Relaxed surfaces of SiGe (F-43m)

Miller indices refer to the conventional cell with roughly a = 5.5 Å. A slab's termination, or an adsorbate's site, needn't be the most stable one. Unless it was free, the lattice is the bulk crystal's, which may come from another functional.

A (210) slab (26 Ge and 26 Si atoms), relaxed in r2SCAN:
52
Lattice="5.5451 0 0 0 12.3992 0 0 0 30.019" pbc="T T F"
Ge 4.665 2.391 7.016
Ge 4.267 10.425 7.78
Si 5.245 0.271 8.05
Ge 1.039 4.079 8.075
Si 1.699 6.41 8.313
Si 2.915 2.601 8.743
Si 0.16 8.351 8.73
Ge 1.647 0.616 9.364
Ge 3.941 6.787 9.415
Si 2.979 11.051 9.865
Si 5.484 5.021 10.079
Ge 1.433 9.264 10.615
Ge 4.19 3.087 10.721
Si 0.09 1.209 11.218
Si 2.791 7.464 11.393
Ge 4.213 11.748 11.827
Ge 1.379 5.61 11.955
Si 0.068 9.922 12.482
Si 2.78 3.731 12.559
Ge 1.407 1.85 13.143
Ge 4.244 8.068 13.18
Si 2.826 12.394 13.697
Si 0.035 6.194 13.841
Ge 1.454 10.536 14.344
Ge 4.167 4.349 14.433
Si 0.012 2.48 15.01
Si 2.832 8.679 15.01
Ge 4.167 0.61 15.586
Ge 1.454 6.823 15.675
Si 0.035 11.165 16.178
Si 2.826 4.965 16.322
Ge 4.244 9.291 16.839
Ge 1.407 3.11 16.876
Si 2.78 1.229 17.46
Si 0.068 7.437 17.537
Ge 1.379 11.749 18.064
Ge 4.213 5.611 18.192
Si 2.791 9.895 18.626
Si 0.09 3.75 18.801
Ge 4.19 1.873 19.298
Ge 1.433 8.095 19.404
Si 5.484 12.338 19.94
Si 2.979 6.308 20.154
Ge 3.941 10.572 20.604
Ge 1.647 4.343 20.655
Si 2.915 2.359 21.276
Si 0.16 9.008 21.289
Si 1.699 10.949 21.706
Ge 1.039 0.88 21.944
Si 5.245 4.689 21.969
Ge 4.267 6.934 22.239
Ge 4.665 2.569 23.003

A (211) slab (28 Ge and 28 Si atoms), relaxed in r2SCAN with the first 24 atoms held:
56
Lattice="7.842 0 0 0 9.6044 0 0 0 28.6146" pbc="T T F"
Ge 0 4.002 11.478
Ge 3.921 4.002 11.478
Si 0 6.403 11.478
Si 3.921 6.403 11.478
Ge 1.96 0.8 12.609
Ge 5.881 0.8 12.609
Si 1.96 3.201 12.609
Si 5.881 3.201 12.609
Si 0 0 13.741
Si 3.921 0 13.741
Ge 0 7.203 13.741
Ge 3.921 7.203 13.741
Ge 1.96 4.002 14.873
Ge 5.881 4.002 14.873
Si 1.96 6.403 14.873
Si 5.881 6.403 14.873
Ge 0 0.8 16.005
Ge 3.921 0.8 16.005
Si 0 3.201 16.005
Si 3.921 3.201 16.005
Si 1.96 0 17.137
Si 5.881 0 17.137
Ge 1.96 7.203 17.137
Ge 5.881 7.203 17.137
Ge 3.93 7.053 6.588
Si 7.098 9.579 7.035
Ge 7.829 7.408 7.46
Si 4.838 9.038 7.492
Ge 1.952 3.949 7.647
Si 5.792 6.363 8.036
Si 2.068 6.38 8.052
Ge 5.884 4.062 8.582
Si 3.76 3.213 9.14
Ge 3.913 0.808 9.213
Ge 7.82 0.831 9.205
Si 0.176 3.232 9.165
Ge 1.96 7.19 10.329
Si 1.944 9.581 10.313
Si 5.891 0.025 10.376
Ge 5.887 7.204 10.359
Si 0 6.392 18.246
Si 3.92 6.358 18.228
Ge 3.918 3.947 18.251
Ge 0 4.007 18.305
Ge 1.786 0.825 19.464
Ge 6.045 0.823 19.46
Si 1.979 3.261 19.478
Si 5.86 3.26 19.474
Si 3.915 9.573 19.982
Ge 7.84 7.206 20.531
Ge 3.919 7.275 20.521
Si 7.836 0.047 20.955
Si 2.006 5.976 21.084
Si 5.834 5.977 21.082
Ge 2.59 3.835 21.8
Ge 5.249 3.835 21.795
